Relaxed structures: Fd-3m MgCu2(111) on Fm-3m Cu(100)

3 cells of MgCu2(111) on 10 of Cu(100), with [10-1] along [011]; the film is strained by +2.9% and −1.0% in the plane and −0.5% along its normal. The learned potential PET-MAD placed the film on the substrate, for up to three pairs of terminations. DFT then relaxed up to 6 Å on each side of the interface, with the rest of the substrate held and the rest of the film rigid, and the same atoms of each slab alone.

The interface (106 Cu and 18 Mg atoms), relaxed in r2SCAN+rVV10:
124
Lattice="-5.0479 0 0 -2.5239 -12.6197 0 0 0 35.84" pbc="T T F"
Cu -5.048 -10.097 6.585
Cu -2.524 -10.097 6.585
Cu -5.048 -7.573 6.585
Cu -2.524 -7.573 6.585
Cu -5.048 -5.049 6.585
Cu -2.524 -5.049 6.585
Cu -5.048 -2.525 6.585
Cu -2.524 -2.525 6.585
Cu -2.524 -0.001 6.585
Cu 0 -0.001 6.585
Cu -6.311 -11.359 8.303
Cu -3.787 -11.359 8.303
Cu -6.311 -8.835 8.303
Cu -3.787 -8.835 8.303
Cu -3.787 -6.311 8.303
Cu -1.263 -6.311 8.303
Cu -3.787 -3.787 8.303
Cu -1.263 -3.787 8.303
Cu -3.787 -1.263 8.303
Cu -1.263 -1.263 8.303
Cu -5.047 -10.095 10.081
Cu -2.523 -10.095 10.081
Cu -5.047 -7.571 10.081
Cu -2.523 -7.571 10.081
Cu -5.047 -5.047 10.081
Cu -2.523 -5.047 10.081
Cu -5.047 -2.523 10.081
Cu -2.523 -2.523 10.081
Cu -5.047 0.001 10.081
Cu -2.523 0.001 10.081
Cu -6.31 -11.358 11.835
Cu -3.786 -11.358 11.835
Cu -6.31 -8.834 11.835
Cu -3.786 -8.834 11.835
Cu -3.786 -6.31 11.835
Cu -1.262 -6.31 11.835
Cu -3.786 -3.786 11.835
Cu -1.262 -3.786 11.835
Cu -3.786 -1.262 11.835
Cu -1.262 -1.262 11.835
Cu -5.044 -10.091 13.589
Cu -2.519 -10.093 13.593
Cu -5.045 -7.554 13.622
Cu -2.524 -7.563 13.616
Cu -5.051 -5.049 13.631
Cu -2.531 -5.047 13.617
Cu -5.046 -2.541 13.623
Cu -2.524 -2.534 13.619
Cu -5.045 -0.006 13.589
Cu -2.52 -0.007 13.592
Cu -6.304 -11.362 15.338
Cu -3.783 -11.36 15.34
Cu -6.29 -8.849 15.365
Cu -3.783 -8.846 15.365
Cu -3.768 -6.288 15.428
Cu -1.293 -6.297 15.41
Cu -3.773 -3.81 15.432
Cu -1.292 -3.801 15.414
Cu -3.787 -1.25 15.368
Cu -1.244 -1.248 15.369
Cu -5.045 -12.524 17.062
Cu -2.514 -10.196 17.052
Cu -5.028 -7.586 17.112
Cu -2.501 -7.648 17.107
Cu -5.119 -5.058 17.125
Cu -5.027 -2.513 17.118
Cu -2.506 -2.447 17.109
Cu -5.035 -10.03 17.229
Cu -5.045 -0.063 17.236
Cu -2.591 -5.042 17.534
Cu -6.282 -11.345 18.961
Cu -3.743 -11.333 18.964
Cu -2.459 -9.167 19.141
Cu -6.283 -6.979 19.092
Cu -3.727 -7.024 19.101
Cu -1.25 -3.092 19.093
Cu -3.709 -3.044 19.117
Cu -2.445 -0.947 19.153
Cu -4.946 -5.058 19.42
Mg -4.996 -9.197 20.293
Mg -4.991 -0.825 20.3
Mg -2.458 -5.014 20.577
Cu -5.004 -11.978 20.988
Cu -2.469 -7.765 21.076
Cu -5.007 -3.481 21.137
Mg -2.472 -10.595 21.487
Mg -4.992 -6.437 21.622
Mg -2.471 -2.15 21.562
Cu -4.993 -10.545 22.988
Cu -6.258 -8.471 23.042
Cu -3.727 -8.469 23.043
Cu -3.734 -0.025 23.009
Cu -1.207 -0.027 23.006
Cu -2.467 -6.349 23.064
Cu -3.733 -4.241 23.064
Cu -1.209 -4.237 23.069
Cu -4.993 -2.111 23.076
Mg -2.469 -10.542 24.558
Mg -4.993 -6.335 24.558
Mg -2.469 -2.129 24.558
Cu -4.992 -9.123 25.032
Cu -2.469 -4.916 25.032
Cu -4.992 -0.71 25.032
Mg -4.994 -11.917 25.495
Mg -2.47 -7.71 25.495
Mg -4.994 -3.503 25.495
Cu -2.473 -11.911 27.008
Cu -6.257 -9.812 27.007
Cu -3.734 -9.816 27.012
Cu -4.997 -7.705 27.008
Cu -3.733 -5.606 27.007
Cu -1.21 -5.609 27.012
Cu -2.473 -3.498 27.008
Cu -3.734 -1.403 27.012
Cu -1.209 -1.399 27.007
Mg -4.995 -11.921 28.48
Mg -2.471 -7.714 28.48
Mg -4.995 -3.508 28.48
Cu -2.469 -10.492 28.99
Cu -4.993 -6.285 28.99
Cu -2.469 -2.079 28.99
Mg -4.995 -9.083 29.381
Mg -2.472 -4.876 29.381
Mg -4.995 -0.669 29.381

The strained slab of Fd-3m MgCu2(111) alone (36 Cu and 18 Mg atoms), relaxed in r2SCAN+rVV10:
54
Lattice="-5.0479 0 0 -2.5239 -12.6197 0 0 0 24" pbc="T T F"
Cu -6.286 -11.299 6.923
Cu -3.71 -11.301 6.92
Cu -2.477 -9.219 6.915
Cu -6.234 -7.095 6.919
Cu -3.762 -7.092 6.923
Cu -5.001 -5.012 6.915
Cu -3.71 -2.888 6.92
Cu -1.238 -2.886 6.923
Cu -2.477 -0.806 6.915
Mg -4.996 -9.202 8.164
Mg -2.472 -4.996 8.164
Mg -4.996 -0.789 8.166
Cu -4.996 -11.983 8.804
Cu -2.472 -7.776 8.803
Cu -4.996 -3.57 8.804
Mg -2.473 -10.578 9.301
Mg -4.997 -6.372 9.301
Mg -2.473 -2.165 9.301
Cu -4.994 -10.562 10.757
Cu -6.254 -8.463 10.761
Cu -3.734 -8.465 10.762
Cu -2.47 -6.355 10.757
Cu -3.73 -4.257 10.761
Cu -1.21 -4.259 10.762
Cu -4.994 -2.149 10.757
Cu -3.734 -0.052 10.762
Cu -1.206 -0.05 10.761
Mg -2.471 -10.56 12.266
Mg -4.995 -6.353 12.266
Mg -2.471 -2.147 12.266
Cu -4.994 -9.14 12.74
Cu -2.47 -4.934 12.74
Cu -4.994 -0.727 12.74
Mg -4.996 -11.934 13.204
Mg -2.472 -7.728 13.204
Mg -4.996 -3.521 13.204
Cu -2.474 -11.929 14.717
Cu -6.259 -9.83 14.715
Cu -3.735 -9.834 14.72
Cu -4.998 -7.723 14.717
Cu -3.735 -5.623 14.715
Cu -1.212 -5.627 14.72
Cu -2.474 -3.516 14.717
Cu -3.735 -1.42 14.72
Cu -1.211 -1.417 14.715
Mg -4.997 -11.939 16.189
Mg -2.473 -7.732 16.189
Mg -4.997 -3.526 16.189
Cu -2.471 -10.51 16.698
Cu -4.995 -6.303 16.698
Cu -2.471 -2.097 16.698
Mg -4.997 -9.101 17.089
Mg -2.473 -4.894 17.089
Mg -4.997 -0.687 17.089

The interface (106 Cu and 18 Mg atoms), relaxed in r2SCAN+rVV10:
124
Lattice="-5.0479 0 0 -2.5239 -12.6197 0 0 0 35.84" pbc="T T F"
Cu -5.048 -10.097 6.731
Cu -2.524 -10.097 6.731
Cu -5.048 -7.573 6.731
Cu -2.524 -7.573 6.731
Cu -5.048 -5.049 6.731
Cu -2.524 -5.049 6.731
Cu -5.048 -2.525 6.731
Cu -2.524 -2.525 6.731
Cu -2.524 -0.001 6.731
Cu 0 -0.001 6.731
Cu -6.311 -11.359 8.449
Cu -3.787 -11.359 8.449
Cu -6.311 -8.835 8.449
Cu -3.787 -8.835 8.449
Cu -3.787 -6.311 8.449
Cu -1.263 -6.311 8.449
Cu -3.787 -3.787 8.449
Cu -1.263 -3.787 8.449
Cu -3.787 -1.263 8.449
Cu -1.263 -1.263 8.449
Cu -5.047 -10.095 10.226
Cu -2.523 -10.095 10.226
Cu -5.047 -7.571 10.226
Cu -2.523 -7.571 10.226
Cu -5.047 -5.047 10.226
Cu -2.523 -5.047 10.226
Cu -5.047 -2.523 10.226
Cu -2.523 -2.523 10.226
Cu -5.047 0.001 10.226
Cu -2.523 0.001 10.226
Cu -6.31 -11.358 11.98
Cu -3.786 -11.358 11.98
Cu -6.31 -8.834 11.98
Cu -3.786 -8.834 11.98
Cu -3.786 -6.31 11.98
Cu -1.262 -6.31 11.98
Cu -3.786 -3.786 11.98
Cu -1.262 -3.786 11.98
Cu -3.786 -1.262 11.98
Cu -1.262 -1.262 11.98
Cu -5.05 -5.05 13.747
Cu -2.524 -5.049 13.748
Cu -5.046 -12.608 13.752
Cu -2.526 -12.608 13.752
Cu -5.042 -10.108 13.755
Cu -2.532 -10.106 13.755
Cu -5.048 -7.569 13.755
Cu -2.526 -7.567 13.754
Cu -5.046 -2.53 13.752
Cu -2.525 -2.53 13.754
Cu -6.312 -8.859 15.479
Cu -3.787 -8.835 15.524
Cu -3.789 -6.3 15.539
Cu -1.264 -6.281 15.513
Cu -3.787 -3.817 15.517
Cu -1.261 -3.804 15.541
Cu -1.261 -1.26 15.492
Cu -3.786 -1.235 15.486
Cu -6.312 -11.36 15.562
Cu -3.787 -11.363 15.567
Cu -5.11 -7.577 17.232
Cu -2.467 -7.58 17.232
Cu -5.011 -2.51 17.216
Cu -2.558 -2.506 17.216
Cu -5.059 -10.059 17.321
Cu -2.52 -10.063 17.324
Cu -2.503 -0.053 17.328
Cu -0.021 -0.059 17.331
Cu -5.033 -5.052 17.383
Cu -2.544 -5.05 17.381
Mg -6.31 -11.509 19.215
Cu -1.271 -6.084 19.249
Mg -1.263 -3.322 19.185
Cu -3.792 -1.622 19.205
Mg -3.789 -7.252 19.274
Cu -3.796 -10.215 19.378
Mg -6.313 -8.731 19.737
Mg -1.265 -0.398 19.834
Mg -3.787 -4.457 19.875
Cu -5.041 -10.852 21.434
Cu -2.545 -10.854 21.427
Cu -3.791 -8.777 21.417
Cu -5.082 -6.654 21.42
Cu -2.506 -6.65 21.426
Cu -1.266 -4.583 21.409
Cu -5.038 -2.436 21.36
Cu -2.546 -2.438 21.354
Cu -3.791 -0.36 21.403
Mg -6.319 -8.754 22.848
Mg -3.797 -4.545 22.869
Mg -1.271 -0.341 22.861
Cu -6.324 -11.55 23.395
Cu -3.799 -7.339 23.39
Cu -1.276 -3.123 23.368
Mg -3.796 -10.129 23.88
Mg -1.273 -5.923 23.878
Mg -3.796 -1.722 23.861
Cu -5.064 -12.22 25.374
Cu -2.532 -12.219 25.375
Cu -6.321 -10.121 25.376
Cu -5.056 -8.012 25.375
Cu -2.54 -8.014 25.374
Cu -3.797 -5.915 25.376
Cu -5.064 -3.807 25.374
Cu -2.532 -3.806 25.375
Cu -1.273 -1.708 25.376
Mg -3.799 -10.112 26.837
Mg -1.275 -5.906 26.837
Mg -3.799 -1.699 26.837
Cu -6.324 -8.7 27.332
Cu -3.8 -4.493 27.332
Cu -1.276 -0.287 27.332
Mg -6.324 -11.489 27.953
Mg -3.8 -7.283 27.953
Mg -1.276 -3.076 27.953
Cu -3.801 -11.466 29.231
Cu -5.037 -9.391 29.227
Cu -2.565 -9.39 29.226
Cu -6.325 -7.26 29.231
Cu -5.089 -5.184 29.226
Cu -2.513 -5.184 29.227
Cu -3.801 -3.053 29.231
Cu -5.037 -0.977 29.227
Cu -2.565 -0.977 29.226

The strained slab of Fd-3m MgCu2(111) alone (36 Cu and 18 Mg atoms), relaxed in r2SCAN+rVV10:
54
Lattice="-5.0479 0 0 -2.5239 -12.6197 0 0 0 24" pbc="T T F"
Mg -6.321 -11.607 6.882
Mg -3.797 -7.4 6.882
Mg -1.274 -3.194 6.882
Cu -3.812 -10.197 7.299
Cu -1.289 -5.991 7.299
Cu -3.812 -1.784 7.299
Mg -6.32 -8.771 7.818
Mg -3.797 -4.565 7.818
Mg -1.272 -0.358 7.818
Cu -5.062 -10.878 9.278
Cu -2.535 -10.877 9.273
Cu -3.795 -8.775 9.28
Cu -5.059 -6.67 9.273
Cu -2.538 -6.671 9.278
Cu -1.271 -4.569 9.28
Cu -5.063 -2.465 9.278
Cu -2.535 -2.463 9.274
Cu -3.796 -0.362 9.28
Mg -6.322 -8.769 10.774
Mg -3.798 -4.562 10.773
Mg -1.275 -0.356 10.774
Cu -6.325 -11.559 11.26
Cu -3.801 -7.353 11.26
Cu -1.277 -3.146 11.26
Mg -3.799 -10.141 11.741
Mg -1.275 -5.935 11.741
Mg -3.799 -1.728 11.741
Cu -5.063 -12.237 13.236
Cu -2.532 -12.235 13.237
Cu -6.321 -10.137 13.238
Cu -5.056 -8.029 13.237
Cu -2.539 -8.03 13.236
Cu -3.797 -5.931 13.238
Cu -5.063 -3.824 13.236
Cu -2.532 -3.822 13.237
Cu -1.273 -1.724 13.238
Mg -3.799 -10.129 14.699
Mg -1.275 -5.922 14.699
Mg -3.799 -1.716 14.699
Cu -6.323 -8.716 15.194
Cu -3.8 -4.51 15.194
Cu -1.276 -0.303 15.194
Mg -6.324 -11.506 15.815
Mg -3.8 -7.299 15.815
Mg -1.276 -3.092 15.815
Cu -3.801 -11.482 17.093
Cu -5.037 -9.407 17.089
Cu -2.565 -9.407 17.088
Cu -6.325 -7.276 17.093
Cu -5.089 -5.2 17.088
Cu -2.512 -5.2 17.089
Cu -3.801 -3.069 17.093
Cu -5.037 -0.994 17.089
Cu -2.565 -0.994 17.088

The interface (106 Cu and 18 Mg atoms), relaxed in r2SCAN+rVV10:
124
Lattice="-5.0479 0 0 -2.5239 -12.6197 0 0 0 36" pbc="T T F"
Cu -5.048 -10.097 6.544
Cu -2.524 -10.097 6.544
Cu -5.048 -7.573 6.544
Cu -2.524 -7.573 6.544
Cu -5.048 -5.049 6.544
Cu -2.524 -5.049 6.544
Cu -5.048 -2.525 6.544
Cu -2.524 -2.525 6.544
Cu -2.524 -0.001 6.544
Cu 0 -0.001 6.544
Cu -6.311 -11.359 8.262
Cu -3.787 -11.359 8.262
Cu -6.311 -8.835 8.262
Cu -3.787 -8.835 8.262
Cu -3.787 -6.311 8.262
Cu -1.263 -6.311 8.262
Cu -3.787 -3.787 8.262
Cu -1.263 -3.787 8.262
Cu -3.787 -1.263 8.262
Cu -1.263 -1.263 8.262
Cu -5.047 -10.095 10.04
Cu -2.523 -10.095 10.04
Cu -5.047 -7.571 10.04
Cu -2.523 -7.571 10.04
Cu -5.047 -5.047 10.04
Cu -2.523 -5.047 10.04
Cu -5.047 -2.523 10.04
Cu -2.523 -2.523 10.04
Cu -5.047 0.001 10.04
Cu -2.523 0.001 10.04
Cu -6.31 -11.358 11.794
Cu -3.786 -11.358 11.794
Cu -6.31 -8.834 11.794
Cu -3.786 -8.834 11.794
Cu -3.786 -6.31 11.794
Cu -1.262 -6.31 11.794
Cu -3.786 -3.786 11.794
Cu -1.262 -3.786 11.794
Cu -3.786 -1.262 11.794
Cu -1.262 -1.262 11.794
Cu -5.047 -10.076 13.544
Cu -2.526 -10.078 13.544
Cu -5.046 -7.577 13.551
Cu -2.526 -7.578 13.551
Cu -5.049 -5.021 13.581
Cu -2.526 -5.02 13.58
Cu -5.051 -2.529 13.585
Cu -2.525 -2.529 13.584
Cu -5.047 -0.014 13.572
Cu -2.526 -0.015 13.571
Cu -6.311 -11.29 15.272
Cu -3.79 -11.327 15.285
Cu -3.785 -8.831 15.333
Cu -6.312 -6.346 15.276
Cu -3.787 -6.308 15.301
Cu -6.308 -8.832 15.386
Cu -3.788 -3.774 15.446
Cu -1.264 -3.736 15.398
Cu -3.789 -1.307 15.352
Cu -1.268 -1.268 15.398
Cu -7.506 -12.523 16.983
Cu -5.128 -12.524 16.985
Cu -4.995 -7.546 17.113
Cu -2.57 -7.544 17.11
Cu -5.131 -5.144 17.052
Cu -2.45 -5.143 17.055
Cu -4.997 -10.115 17.155
Cu -2.575 -10.112 17.152
Cu -5.054 -2.475 17.291
Cu -2.524 -2.479 17.294
Mg -6.311 -8.772 18.829
Mg -3.796 -4.248 18.807
Mg -1.269 -0.625 18.82
Cu -3.789 -8.81 19.203
Cu -1.273 -4.476 19.32
Cu -3.794 -0.475 19.261
Cu -5.04 -6.574 19.51
Cu -2.554 -6.576 19.515
Cu -5.044 -10.976 19.593
Cu -2.55 -10.977 19.584
Cu -5.044 -2.45 19.996
Cu -2.555 -2.45 19.991
Mg -6.344 -9.073 21.434
Mg -3.81 -4.81 21.425
Cu -3.81 -7.609 21.481
Mg -1.284 -0.541 21.485
Cu -6.33 -11.859 21.555
Cu -1.284 -3.497 21.72
Mg -3.817 -10.368 22.123
Mg -1.285 -6.226 22.1
Mg -3.807 -1.973 22.303
Cu -5.063 -8.328 23.65
Cu -5.086 -12.517 23.699
Cu -2.537 -12.52 23.699
Cu -6.339 -10.447 23.677
Cu -2.566 -8.329 23.652
Cu -3.814 -6.254 23.662
Cu -5.083 -4.144 23.725
Cu -2.541 -4.145 23.724
Cu -1.29 -2.036 23.724
Mg -3.809 -10.439 25.178
Mg -1.285 -6.233 25.178
Mg -3.809 -2.026 25.178
Cu -6.333 -9.022 25.686
Cu -3.809 -4.815 25.686
Cu -1.286 -0.609 25.686
Mg -6.333 -11.817 26.126
Mg -3.809 -7.611 26.126
Mg -1.285 -3.404 26.126
Cu -3.812 -11.815 27.658
Cu -5.073 -9.708 27.655
Cu -2.548 -9.708 27.653
Cu -6.335 -7.608 27.658
Cu -5.072 -5.502 27.653
Cu -2.549 -5.501 27.655
Cu -3.812 -3.402 27.658
Cu -5.073 -1.295 27.655
Cu -2.548 -1.295 27.653
Mg -6.335 -11.789 29.082
Mg -3.81 -7.582 29.082
Mg -1.287 -3.375 29.082
Cu -3.811 -10.389 29.567
Cu -1.287 -6.183 29.567
Cu -3.811 -1.976 29.567

The strained slab of Fd-3m MgCu2(111) alone (36 Cu and 18 Mg atoms), relaxed in r2SCAN+rVV10:
54
Lattice="-5.0479 0 0 -2.5239 -12.6197 0 0 0 25.6" pbc="T T F"
Mg -6.338 -9.019 7.234
Mg -3.814 -4.813 7.234
Mg -1.29 -0.606 7.234
Cu -5.059 -11.113 8.518
Cu -2.578 -11.114 8.515
Cu -3.82 -9.03 8.483
Cu -5.102 -6.907 8.515
Cu -2.535 -6.906 8.518
Cu -1.296 -4.824 8.483
Cu -5.059 -2.699 8.518
Cu -2.578 -2.701 8.515
Cu -3.82 -0.617 8.483
Mg -6.343 -9.018 10.066
Mg -3.819 -4.812 10.066
Mg -1.295 -0.605 10.066
Cu -6.343 -11.815 10.48
Cu -3.819 -7.609 10.48
Cu -1.295 -3.402 10.48
Mg -3.815 -10.394 10.992
Mg -1.291 -6.187 10.992
Mg -3.815 -1.98 10.992
Cu -5.079 -12.499 12.488
Cu -2.552 -12.497 12.486
Cu -6.34 -10.396 12.489
Cu -5.076 -8.291 12.486
Cu -2.555 -8.293 12.488
Cu -3.816 -6.189 12.489
Cu -5.079 -4.086 12.488
Cu -2.552 -4.084 12.486
Cu -1.292 -1.983 12.489
Mg -3.815 -10.396 13.974
Mg -1.292 -6.189 13.974
Mg -3.815 -1.982 13.974
Cu -6.34 -8.978 14.482
Cu -3.816 -4.771 14.482
Cu -1.292 -0.565 14.482
Mg -6.34 -11.774 14.921
Mg -3.816 -7.567 14.921
Mg -1.292 -3.36 14.921
Cu -2.554 -9.664 16.448
Cu -5.078 -5.458 16.448
Cu -2.554 -1.251 16.448
Cu -3.818 -11.771 16.454
Cu -5.079 -9.664 16.45
Cu -6.342 -7.565 16.454
Cu -2.555 -5.457 16.45
Cu -3.818 -3.358 16.454
Cu -5.079 -1.251 16.45
Mg -6.341 -11.745 17.877
Mg -3.817 -7.538 17.877
Mg -1.293 -3.332 17.877
Cu -3.817 -10.345 18.363
Cu -1.293 -6.139 18.363
Cu -3.817 -1.932 18.363
